Relaxed structures: Zn0.375Cd0.625Se/Zn0.4375Cd0.125Mg0.4375Se on Zn0.625Cd0.375Se(001)

Each layer is strained to the substrate's lattice, and an alloy is one quasirandom cell.

Bulk Zn0.4375Cd0.125Mg0.4375Se, strained in its (001) plane (2 Cd, 7 Mg, 16 Se and 7 Zn atoms), relaxed in r2SCAN+rVV10:
32
Lattice="8.235 0 0 0 8.235 0 0 0 11.6776" pbc="T T T"
Zn 4.144 0.033 0.776
Zn 8.206 0.033 0.787
Mg 4.148 4.072 0.765
Cd 8.216 4.081 0.781
Se 2.058 0.08 2.125
Se 6.176 0.006 2.204
Se 2.114 4.062 2.297
Se 6.135 4.121 2.364
Zn 2.048 2.021 3.626
Mg 2.06 6.233 3.636
Zn 6.188 2.021 3.652
Zn 6.184 6.223 3.657
Se 0.007 2.01 5.028
Se 4.109 2.025 4.985
Se 4.178 6.167 5.069
Se 8.176 6.252 5.098
Mg 4.119 0.005 6.523
Zn 8.206 0.037 6.499
Mg 4.119 4.063 6.527
Mg 8.233 4.114 6.531
Se 1.987 0.001 7.916
Se 6.227 0.116 7.953
Se 2.06 4.118 8.041
Se 6.177 4.001 8.052
Mg 2.059 2.005 9.484
Zn 6.193 2.019 9.503
Mg 2.057 6.231 9.484
Cd 6.168 6.215 9.493
Se 8.178 1.946 10.929
Se 4.19 1.983 10.942
Se 0.049 6.288 11.04
Se 4.061 6.237 11.073

A superlattice of the two layers (18 Cd, 9 Mg, 48 Se and 21 Zn atoms), relaxed in r2SCAN:
96
Lattice="8.235 0 0 0 8.235 0 0 0 35.8003" pbc="T T T"
Cd 4.123 0.055 0.836
Zn 8.214 0.076 0.772
Cd 4.128 4.064 0.776
Cd 8.221 4.084 0.756
Se 1.919 0.123 2.279
Se 6.304 0.134 2.304
Se 2.051 4.005 2.396
Se 6.181 4 2.419
Zn 2.014 2.028 3.845
Cd 2.004 6.218 3.811
Cd 6.222 6.22 3.819
Zn 6.214 2.03 3.866
Se 4.109 1.932 5.182
Se 0.002 2.054 5.314
Se 4.111 6.277 5.366
Se 8.234 6.167 5.497
Zn 4.109 0.033 6.756
Zn 8.23 0.033 6.764
Cd 4.113 4.053 6.771
Zn 8.234 4.068 6.775
Se 2.052 0.013 8.126
Se 6.17 0.013 8.124
Se 1.937 4.11 8.258
Se 6.293 4.109 8.256
Cd 2.001 2.014 9.83
Cd 6.229 2.014 9.831
Cd 2.003 6.225 9.836
Cd 6.228 6.225 9.836
Se 4.115 2.067 11.367
Se 4.115 6.153 11.413
Se 8.234 1.942 11.532
Se -0.001 6.291 11.578
Cd 4.115 0.017 12.997
Cd 4.114 4.081 13.046
Zn 0.003 0.027 13.051
Cd 0.004 4.092 13.053
Se 1.972 0.095 14.523
Se 6.265 0.093 14.512
Se 2.065 4.003 14.7
Se 6.171 4.007 14.687
Zn 2.06 1.985 16.101
Zn 6.181 1.988 16.079
Cd 2.064 6.229 16.103
Cd 6.175 6.23 16.093
Se 8.226 1.925 17.467
Se 4.133 1.961 17.487
Se 4.123 6.223 17.737
Se 8.233 6.285 17.708
Mg 4.137 4.031 19.04
Zn 4.138 0.043 19.058
Zn 8.218 0.058 19.076
Cd 8.225 4.031 19.052
Se 2.062 0.085 20.419
Se 6.177 0.029 20.484
Se 2.116 4.052 20.579
Se 6.133 4.101 20.631
Zn 2.054 2.021 21.927
Zn 6.187 2.026 21.949
Mg 2.054 6.228 21.912
Zn 6.187 6.218 21.919
Se 0.009 2.004 23.323
Se 4.113 2.041 23.286
Se 4.178 6.179 23.338
Se 8.175 6.24 23.379
Mg 4.127 0.013 24.799
Zn 8.215 0.028 24.792
Mg 4.129 4.088 24.809
Mg 8.228 4.102 24.819
Se 2.003 0.001 26.213
Se 6.227 0.113 26.241
Se 6.176 4.002 26.336
Se 2.065 4.122 26.317
Mg 2.069 2.02 27.774
Zn 6.191 2.02 27.792
Mg 2.062 6.22 27.773
Cd 6.169 6.212 27.785
Se 4.19 2.002 29.245
Se 8.184 1.956 29.216
Se 0.055 6.289 29.324
Se 4.06 6.229 29.366
Zn 4.142 0.033 30.738
Zn 8.211 0.035 30.749
Mg 4.152 4.084 30.766
Cd 8.221 4.09 30.756
Se 2.057 0.076 32.094
Se 6.178 0.007 32.165
Se 2.111 4.079 32.289
Se 6.147 4.149 32.357
Zn 2.04 2.021 33.594
Zn 6.196 2.026 33.605
Mg 2.04 6.249 33.634
Zn 6.197 6.253 33.662
Se 4.116 2.032 34.914
Se 0.001 1.957 34.989
Se 4.168 6.205 35.044
Se 8.182 6.315 35.125
